Relaxed structures: P4/mbm Ta3B2(111) on P63/mmc Sr(10-11)

3 cells of Ta3B2(111) on 4 of Sr(10-11), with [1-10] along [1-210]; the film is strained by −2.0% and −2.2% in the plane and +1.0% along its normal. The learned potential PET-MAD placed the film on the substrate, for up to three pairs of terminations. DFT then relaxed up to 6 Å on each side of the interface, with the rest of the substrate held and the rest of the film rigid, and the same atoms of each slab alone.

The strained slab of P4/mbm Ta3B2(111) alone (60 B and 90 Ta atoms), relaxed in r2SCAN+rVV10:
150
Lattice="8.5509 0 0 -4.2755 16.0189 0 0 0 25.6" pbc="T T F"
Ta 2.154 3.946 6.564
Ta -2.122 9.285 6.564
Ta 2.154 14.625 6.564
B 6.43 0.925 6.697
B 2.155 6.265 6.697
B -2.121 11.605 6.696
Ta 0.07 0.041 7.242
Ta 4.239 0.039 7.239
Ta -0.036 5.378 7.239
Ta 4.345 5.38 7.242
Ta 0.07 10.72 7.242
Ta 4.239 10.718 7.239
Ta -0.631 2.673 7.395
Ta 4.939 2.674 7.395
Ta 0.663 8.014 7.395
Ta 3.645 8.012 7.395
Ta -0.631 13.352 7.395
Ta 4.939 13.354 7.395
B 6.43 4.394 8.094
B 2.155 9.733 8.094
B -2.121 15.073 8.094
Ta 2.155 1.491 8.332
Ta 6.431 6.83 8.332
Ta 2.155 12.17 8.332
B 1.197 3.691 8.633
B 3.112 3.691 8.634
B -1.164 9.03 8.634
B 5.472 9.031 8.633
B 1.197 14.37 8.633
B 3.112 14.37 8.634
Ta 6.431 0.492 9.082
Ta 2.155 5.832 9.082
Ta -2.12 11.171 9.082
B 6.43 2.915 9.237
B 2.155 8.254 9.237
B -2.12 13.594 9.237
Ta 0.02 1.962 9.973
Ta 4.289 1.962 9.973
Ta -0.608 4.633 9.977
Ta 4.916 4.631 9.977
Ta 0.013 7.302 9.973
Ta 4.295 7.302 9.973
Ta 0.641 9.97 9.977
Ta 3.668 9.973 9.977
Ta 0.02 12.641 9.973
Ta 4.289 12.642 9.973
Ta -3.635 15.31 9.977
Ta -0.608 15.313 9.977
B 2.153 0.993 10.741
B 6.428 6.333 10.741
B 2.153 11.672 10.741
Ta 2.154 3.423 10.911
Ta -2.121 8.763 10.911
Ta 2.154 14.102 10.911
B 5.497 0.257 11.31
B 7.362 0.257 11.31
B 1.221 5.597 11.31
B 3.087 5.597 11.31
B -1.189 10.937 11.31
B 5.497 10.937 11.31
Ta 6.429 2.433 11.697
Ta 2.154 7.773 11.697
Ta -2.122 13.113 11.698
B 6.429 4.851 11.88
B 2.154 10.191 11.88
B -2.121 15.53 11.88
Ta 0.636 1.226 12.628
Ta 3.671 1.227 12.629
Ta 0.016 3.897 12.627
Ta 4.29 3.896 12.628
Ta -0.604 6.567 12.629
Ta 4.911 6.565 12.628
Ta 0.015 9.235 12.628
Ta 4.292 9.237 12.627
Ta 0.636 11.905 12.628
Ta 3.671 11.907 12.629
Ta 0.016 14.576 12.627
Ta 4.29 14.575 12.628
B 2.155 2.932 13.38
B -2.121 8.272 13.38
B 2.155 13.611 13.38
Ta 6.428 0.015 13.566
Ta 2.153 5.354 13.566
Ta -2.122 10.694 13.566
B 5.498 2.188 13.951
B 7.361 2.193 13.951
B 1.223 7.527 13.951
B 3.086 7.533 13.951
B -3.053 12.867 13.951
B -1.19 12.872 13.951
Ta 6.427 4.372 14.333
Ta 2.152 9.711 14.333
Ta -2.124 15.051 14.333
B 2.152 1.458 14.492
B 6.427 6.798 14.492
B 2.152 12.137 14.492
Ta 0.01 0.493 15.285
Ta 4.295 0.495 15.286
Ta 0.633 3.163 15.282
Ta 3.672 3.162 15.281
Ta 0.02 5.835 15.286
Ta 4.285 5.833 15.285
Ta -0.604 8.502 15.281
Ta 4.909 8.502 15.282
Ta 0.01 11.173 15.285
Ta 4.295 11.174 15.286
Ta 0.633 13.842 15.282
Ta 3.672 13.842 15.281
B 2.152 4.891 16.028
B -2.123 10.231 16.028
B 2.152 15.57 16.028
Ta 6.429 1.97 16.173
Ta 2.153 7.309 16.173
Ta -2.122 12.649 16.173
B 5.474 4.109 16.604
B 7.382 4.11 16.604
B 1.199 9.449 16.604
B 3.107 9.45 16.604
B -3.077 14.788 16.604
B -1.169 14.789 16.604
Ta 2.151 1.006 16.849
Ta 6.427 6.346 16.849
Ta 2.151 11.686 16.849
B 2.153 3.457 17.143
B -2.122 8.796 17.143
B 2.153 14.136 17.143
Ta 0.605 5.145 17.927
Ta 3.698 5.143 17.928
Ta -0.577 10.483 17.928
Ta 4.881 10.484 17.927
Ta 0.605 15.824 17.927
Ta 3.698 15.822 17.928
Ta 0.122 2.413 18.089
Ta 4.185 2.413 18.088
Ta -0.091 7.753 18.088
Ta 4.398 7.753 18.089
Ta 0.122 13.093 18.089
Ta 4.185 13.092 18.088
B 6.431 1.557 18.494
B 2.155 6.897 18.494
B -2.12 12.237 18.494
Ta 6.426 3.917 18.717
Ta 2.15 9.257 18.717
Ta -2.125 14.596 18.717
B 1.321 0.632 19.02
B 2.984 0.633 19.022
B -1.291 5.973 19.022
B 5.596 5.972 19.02
B 1.321 11.311 19.02
B 2.984 11.313 19.022
